Relaxed structures: amorphous Hf81Al13Ti6 oxide

A learned potential made each cell by melting and quenching, and DFT then relaxed it at 0 K.

A cell of the glass, with its volume free (Al4Hf28O66Ti2), relaxed in r2SCAN+rVV10:
100
Lattice="10.647 0 0 0 10.647 0 0 0 10.647" pbc="T T T"
Hf 3.96 4.405 0.043
O 4.435 10.023 0.024
O 9.929 9.459 0.12
O 8.061 3.029 0.27
O 10.501 6.718 0.298
O 2.127 3.486 0.545
Hf 6.401 9.721 0.615
O 2.361 5.935 0.67
O 2.008 0.752 1.008
O 10.504 4.107 0.986
Hf 7.144 4.879 0.995
O 7.792 8.403 1.249
O 9.867 1.528 1.329
O 1.737 8.814 1.393
Hf 0.256 10.363 1.446
O 5.214 4.694 1.663
Hf 3.37 10.007 1.81
O 6.929 0.46 1.929
Hf 1.066 6.968 1.971
O 5.203 9.13 2.31
Hf 8.117 1.921 2.385
Hf 1.232 3.528 2.438
O 7.596 6.155 2.52
O 7.444 3.774 2.721
O 4.334 0.833 2.835
O 1.63 5.309 3.114
O 9.993 6.64 3.138
Hf 8.481 8.004 3.059
O 10.202 9.35 3.096
O 3.369 3.284 3.217
O 10.05 3.733 3.536
Hf 5.297 3.922 3.581
O 2.226 10.422 3.58
O 1.239 2.049 3.844
O 1.917 7.734 3.783
Hf 5.765 10.38 3.889
O 8.937 1.128 3.97
O 6.309 2.04 4.058
Hf 8.636 5.126 4.114
O 7.662 9.596 4.06
O 4.553 5.811 4.29
Hf 3.177 1.56 4.413
Hf 2.655 6.071 4.689
Hf 0.97 9.316 4.683
O 7.922 7.112 4.866
Hf 10.248 2.26 4.98
O 6.659 4.719 5.009
O 5.325 8.503 5.045
Al 8.592 10.469 5.305
O 4.406 0.179 5.367
O 4.555 3.064 5.488
O 8.527 3.28 5.58
Hf 6.008 6.672 5.638
O 10.386 0.285 5.714
O 9.657 5.628 5.946
O 10.612 8.07 5.931
O 7.322 0.804 6.136
Hf 6.547 2.687 6.089
O 2.244 4.671 6.084
O 2.882 7.305 6.236
O 2.466 1.997 6.443
O 2.036 9.813 6.387
Al 8.969 7.41 6.537
Hf 4.068 9.121 6.596
O 8.33 9.216 6.656
O 10.625 2.75 6.927
Ti 3.341 3.612 6.956
O 4.787 5.005 7.219
O 7.522 6.444 7.19
Hf 9.295 4.239 7.292
O 5.212 7.395 7.421
Hf 0.922 1.03 7.69
Hf 0.971 8.367 7.724
O 7.343 3.924 7.842
O 5.403 10.107 7.798
O 5.585 2.137 7.93
Hf 7.418 10.409 7.998
Hf 3.374 6.487 8.156
O 9.671 7.526 8.263
O 2.987 8.505 8.395
O 0.16 10.026 8.353
O 8.393 1.587 8.493
O 1.355 6.471 8.539
Hf 6.288 5.719 8.585
O 2.594 0.876 8.828
O 2.812 4.355 8.796
Hf 4.536 0.732 9.15
O 9.92 4.238 9.194
Ti 7.025 2.515 9.274
O 7.369 9.03 9.477
O 0.539 1.999 9.59
O 4.601 6.181 9.743
O 6.496 0.798 9.943
O 5.982 4.105 9.959
Hf 0.924 5.16 10.055
O 7.618 6.183 10.142
Hf 8.966 7.83 10.096
Al 2.208 1.9 10.324
O 4.047 2.332 10.329
Al 9.871 2.821 10.535

A cell of the glass, with its volume free (Al4Hf27O64Ti2), relaxed in r2SCAN+rVV10:
97
Lattice="10.3504 0 0 0 10.3504 0 0 0 10.3504" pbc="T T T"
O 7.273 10.298 0.154
O 9.714 0.936 0.459
O 2.181 10.041 0.571
O 4.603 1.198 0.792
O 9.845 3.703 0.758
Hf 3.538 6.413 0.799
O 4.433 8.369 0.96
Hf 3.542 2.982 1.087
Al 8.206 3.199 1.325
O 7.311 4.728 1.518
O 1.608 2.393 1.632
O 10.319 6.091 1.583
O 9.992 9.08 1.638
O 2.588 4.789 1.71
O 7.288 8.277 1.703
O 7.419 1.838 2.094
O 2.226 7.408 2.104
Hf 3.885 9.892 2.098
Hf 8.282 10.28 2.07
Al 0.409 7.641 2.263
Hf 0.68 4.289 2.459
O 4.811 3.444 2.551
O 5.926 10.169 2.745
O 5.795 6.174 3.08
O 8.978 3.871 3.213
Al 7.483 5.11 3.241
Hf 1.331 1.1 3.284
O 9.751 1.117 3.313
O 2.237 9.642 3.313
O 3.734 1.219 3.453
Hf 5.856 1.821 3.451
Hf 6.478 8.122 3.588
Ti 4.808 4.825 3.939
O 0.846 5.548 3.946
O 8.179 6.546 4.007
O 0.364 7.969 3.986
O 4.346 8.613 3.953
O 8.037 9.436 3.996
O 1.09 3.027 4.132
O 6.528 3.837 4.221
Hf 2.392 7.57 4.212
O 3.312 5.76 4.268
O 7.591 1.589 4.576
Hf 9.305 2.649 4.856
O 1.621 0.748 5.249
Hf 9.84 6.61 5.249
Hf 3.6 0.012 5.25
O 4.115 3.515 5.264
O 5.493 0.792 5.407
Hf 2.008 4.468 5.525
O 5.602 5.605 5.688
Hf 7.413 0.029 5.766
O 6.49 8.498 5.755
O 10.035 4.461 5.873
O 1.563 6.501 5.944
O 2.49 8.719 5.959
O 9.485 0.858 6.266
O 7.874 3.278 6.351
Hf 5.884 3.682 6.378
O 10.021 8.337 6.494
O 8.295 6.475 6.745
Hf 0.936 10.017 6.79
O 1.849 3.033 6.895
Hf 6.159 6.971 7.028
O 3.14 0.451 7.195
O 3.226 5.214 7.278
Hf 8.82 4.56 7.582
Hf 2.513 7.112 7.658
O 4.411 7.579 7.73
O 7.344 0.861 7.775
O 6.557 4.932 7.923
Al 9.123 1.078 8.035
O 5.049 2.617 7.998
O 0.077 6.083 7.963
Ti 9.132 7.723 8.111
Hf 3.142 3.501 8.25
O 9.46 2.785 8.511
O 1.775 8.935 8.51
O 9.318 9.628 8.455
O 0.729 0.838 8.551
O 7.255 7.846 8.626
Hf 3.184 0.048 9.123
O 5.098 9.88 9.141
Hf 6.204 1.27 9.408
O 1.477 4.143 9.478
O 8.514 5.343 9.481
O 2.73 2.002 9.635
O 2.278 6.604 9.7
O 9.975 7.666 9.806
Hf 0.608 2.352 9.956
Hf 6.511 4.848 9.997
Hf 0.157 5.649 9.971
O 7.157 2.886 10.123
O 4.361 4.276 10.124
Hf 0.301 9.566 10.115
O 5.521 6.517 10.335
Hf 6.256 8.493 10.314

A cell of the glass, with its volume free (Al4Hf27O64Ti2), relaxed in r2SCAN+rVV10:
97
Lattice="10.6031 0 0 0 10.6031 0 0 0 10.6031" pbc="T T T"
O 4.916 0.798 0.032
O 5.633 8.878 0.088
Hf 2.91 1.933 0.249
Hf 3.759 6.809 0.366
Hf 9.917 2.101 0.544
O 1.132 3.018 0.508
O 7.979 6.682 0.499
O 6.087 3.113 0.575
Hf 7.097 4.831 0.7
O 0.43 8.901 0.735
Hf 9.142 8.183 1.143
Ti 5.95 10.365 1.207
Hf 0.547 5.02 1.335
O 8.976 3.933 1.434
O 7.725 9.707 1.49
O 2.349 5.87 1.6
O 2.241 0.473 1.654
O 3.999 2.357 1.89
O 9.999 0.893 2.091
O 10.143 6.624 2.118
O 6.723 1.269 2.188
Al 5.697 2.702 2.264
O 4.232 7.456 2.332
Hf 0.811 9.967 2.506
O 4.684 10.116 2.519
O 6.182 4.425 2.656
O 9.562 9.044 3.045
Hf 8.291 0.368 3.139
O 0.311 4.026 3.156
O 6.687 7.27 3.215
O 1.389 8.169 3.232
Al 9.171 3.996 3.274
Hf 3.338 1.064 3.392
Hf 2.737 6.689 3.491
Hf 5.222 8.584 3.764
O 8.532 2.469 3.862
O 2.304 2.584 3.851
O 6.778 9.886 4.03
O 8.78 5.572 4.064
Hf 10.305 7.293 4.138
O 1.682 0.013 4.175
O 5.199 2.574 4.172
Al 5.227 4.384 4.181
O 3.605 5.015 4.208
O 1.147 5.939 4.538
Ti 7.328 6.561 4.679
O 3.567 7.981 4.938
O 8.974 0.152 5.042
Hf 1.728 3.973 4.974
O 3.985 0.22 5.235
O 6.162 5.291 5.38
O 8.618 7.799 5.384
O 6.02 8.05 5.678
O 0.266 2.801 5.824
O 0.483 8.428 5.826
Hf 8.858 2.103 5.875
Hf 7.416 9.726 5.922
Hf 2.051 9.753 5.973
Hf 4.937 1.778 6.181
O 6.923 1.091 6.262
O 3.374 3.202 6.294
O 8.18 3.842 6.379
Hf 4.28 7.36 6.857
O 2.73 5.916 7.007
O 10.325 5.862 7.035
O 1.384 0.496 7.184
Hf 9.697 7.698 7.286
Al 0.718 2.122 7.424
O 8.75 9.55 7.394
Hf 7.041 4.886 7.53
O 3.18 8.961 7.515
O 5.675 3.251 7.587
O 9.601 1.617 7.748
O 5.174 5.765 7.789
O 4.647 0.906 7.91
O 7.839 6.77 7.944
Hf 3.743 4.284 8.01
O 1.487 3.59 8.157
O 5.51 8.349 8.217
Hf 1.082 5.617 8.455
O 0.629 7.902 8.59
O 6.706 0.193 9.041
Hf 8.702 0.178 9.007
Hf 4.489 9.921 9.104
Hf 6.065 2.187 9.396
O 7.334 4.235 9.374
O 2.924 5.636 9.546
O 2.653 0.382 9.565
O 4.034 3.031 9.582
Hf 6.882 7.625 9.582
Hf 1.336 9.471 9.647
O 8.607 8.794 9.813
O 10.525 0.481 9.988
O 0.017 5.457 10.102
O 8.224 1.843 10.151
O 3.06 8.504 10.188
O 5.611 6.152 10.554

A cell of the glass, with its volume free (Al4Hf28O66Ti2), relaxed in r2SCAN+rVV10:
100
Lattice="10.6461 0 0 0 10.6461 0 0 0 10.6461" pbc="T T T"
Hf 4.115 1.014 0.012
O 9.312 2.1 0.187
O 6.697 5.752 0.238
Hf 0.13 3.596 0.267
O 7.298 8.387 0.52
Al 0.19 8.614 0.537
Hf 8.476 6.684 0.767
O 5.25 9.928 0.847
O 10.616 10.336 1.038
O 2.602 0.278 1.076
O 1.764 7.979 1.104
O 0.682 5.199 1.19
Hf 4.861 5.836 1.236
O 7.738 0.52 1.345
Hf 3.513 8.954 1.39
O 4.684 2.127 1.477
Ti 6.849 9.66 1.838
O 0.374 2.37 1.995
O 9.98 7.677 2.074
O 4.792 7.692 2.428
Hf 9.007 1.937 2.486
O 3.153 5.716 2.453
Hf 1.299 6.447 2.476
O 8.139 5.984 2.62
Hf 1.414 0.731 2.737
O 5.65 5.262 3.042
O 2.919 9.781 3.136
O 6.994 2.534 3.185
O 5.888 10.605 3.239
Hf 4.996 1.766 3.343
O 2.841 1.979 3.435
O 7.54 8.87 3.406
O 9.197 3.689 3.556
O 9.901 0.805 3.761
Hf 7.292 4.446 3.886
Hf 8.829 7.417 3.904
O 0.486 5.451 4.075
Hf 4.329 6.528 4.097
O 2.454 7.453 4.232
O 4.664 3.26 4.633
O 1.422 0.139 4.842
Al 2.739 3.087 4.835
O 10.524 7.789 4.839
O 4.756 8.387 5.022
Hf 6.259 9.718 5.036
O 0.97 2.975 5.138
Al 10.22 4.143 5.053
O 8.323 5.866 5.148
Hf 2.958 9.451 5.124
O 3.011 4.992 5.205
O 4.584 0.37 5.279
O 5.47 5.944 5.711
Hf 1.475 6.261 5.651
Hf 10.609 1.207 5.762
O 7.631 8.266 5.808
O 6.932 3.91 5.854
O 9.286 2.793 5.971
O 7.528 0.576 6.091
Al 10.575 8.593 6.348
O 3.166 2.402 6.48
Hf 4.801 4.062 6.491
O 1.655 8.235 6.511
O 9.816 10.113 6.489
O 0.089 5.233 6.605
Ti 7.606 2.362 6.685
Hf 7.147 6.435 6.808
O 2.964 10.188 7.129
Hf 4.566 0.783 7.344
O 5.718 2.419 7.292
O 5.936 9.803 7.311
Hf 8.106 9.457 7.52
O 9.643 7.788 7.569
O 0.569 1.415 7.747
O 3.176 4.518 7.76
O 8.397 5.403 7.977
O 4.239 7.768 8.136
Hf 1.967 2.837 8.217
O 5.736 5.247 8.174
O 7.092 7.865 8.425
Hf 2.407 8.749 8.436
O 8.033 2.627 8.456
Hf 10.268 6.007 8.616
O 1.786 6.758 8.693
O 3.565 1.798 8.905
O 0.683 4.276 9.042
Hf 3.707 5.96 8.989
O 8.755 10.621 9.079
O 5.807 0.39 9.394
Hf 7.21 4.443 9.418
Hf 5.543 8.803 9.435
O 0.81 9.431 9.473
Hf 0.002 0.585 9.81
O 3.598 9.681 9.776
Hf 7.485 1.371 10.065
O 1.317 2.104 10.112
O 9.965 7.37 10.193
O 9.093 4.91 10.354
O 6.497 2.974 10.502
O 3.866 4.791 10.544
O 4.461 7.39 10.581

A cell of the glass, with its volume free (Al4Hf28O66Ti2), relaxed in r2SCAN+rVV10:
100
Lattice="10.5195 0 0 0 10.5195 0 0 0 10.5195" pbc="T T T"
Hf 1.858 2.386 0.015
Hf 0.821 7.168 0.071
O 5.336 1.806 0.544
O 3.379 3.753 0.474
O 9.681 7.992 0.777
Hf 5.897 6.794 0.861
Hf 9.441 1.626 1.103
O 8.755 4.901 1.083
O 3.976 6.286 1.147
Hf 5.228 10.371 1.106
O 0.423 3.004 1.276
O 1.058 5.557 1.379
O 6.526 8.743 1.422
O 2.928 1.454 1.492
O 8.67 10.259 1.519
O 1.566 7.993 1.877
O 0.535 0.391 2.083
Hf 4.391 2.963 2.052
Ti 10.323 4.517 2.213
Hf 10.383 9.026 2.418
O 6.776 6.04 2.495
Al 7.659 4.469 2.62
O 8.773 2.891 2.713
O 6.257 3.32 2.662
Hf 2.654 6.318 2.671
O 4.007 9.67 2.713
O 6.445 0.567 2.838
O 3.17 4.346 3.026
Al 7.551 9.636 3.058
Hf 2.311 0.424 3.201
O 8.758 8.262 3.272
O 9.235 5.546 3.447
O 3.842 1.9 3.805
O 0.786 4.23 3.814
O 4.157 6.871 3.895
Hf 7.392 2.007 4.033
O 8.584 0.225 4.14
O 6.503 8.532 4.057
O 0.835 9.609 4.2
Hf 7.589 6.807 4.263
O 1.438 6.956 4.339
O 1.269 1.713 4.474
Hf 4.585 8.813 4.469
O 7.353 4.483 4.655
Hf 2.51 3.459 4.771
O 3.137 10.188 5.039
Hf 0.062 5.642 5.121
Hf 10.243 0.649 5.292
O 4.38 4.415 5.301
Al 4.465 1.188 5.353
O 8.881 2.213 5.52
O 5.978 2.307 5.541
O 9.066 6.958 5.609
O 5.592 10.344 5.563
Al 4.261 6.147 5.662
O 6.094 6.511 5.784
Hf 1.646 8.51 5.814
O 3.522 7.693 6.103
Hf 6.181 4.235 6.235
O 1.9 4.787 6.163
O 3.27 2.13 6.306
O 9.985 4.422 6.634
O 10.391 9.444 6.569
O 0.708 6.929 6.912
O 0.187 1.379 7.201
O 7.534 8.552 7.214
Hf 6.458 10.229 7.353
Hf 9.165 2.679 7.469
O 4.814 5.529 7.524
Hf 9.323 7.595 7.533
O 2.265 9.477 7.519
O 7.92 6.026 7.841
O 7.801 1.136 7.884
Hf 6.179 7.079 7.941
O 5.108 8.834 7.887
O 7.341 3.619 8.037
Hf 0.936 5.027 8.02
O 5.031 0.994 8.06
Ti 3.559 2.097 8.084
Hf 0.654 10.331 8.517
O 4.847 3.288 8.728
O 2.298 3.65 8.765
Hf 3.358 8.435 8.934
O 9.456 9.206 8.927
O 10.016 3.821 9.016
O 2.439 1.057 9.105
O 2.315 6.329 9.199
O 10.059 6.321 9.165
Hf 6.465 2.06 9.361
Hf 4.057 5.04 9.543
O 4.803 7.007 9.502
Hf 8.288 4.898 9.614
O 1.472 8.854 9.778
O 7.326 7.301 9.884
O 6.709 10.456 9.877
O 0.078 1.149 10.018
O 6.179 4.987 10.306
O 8.103 2.583 10.409
Hf 8.115 9.068 10.428
O 4.033 9.454 10.42
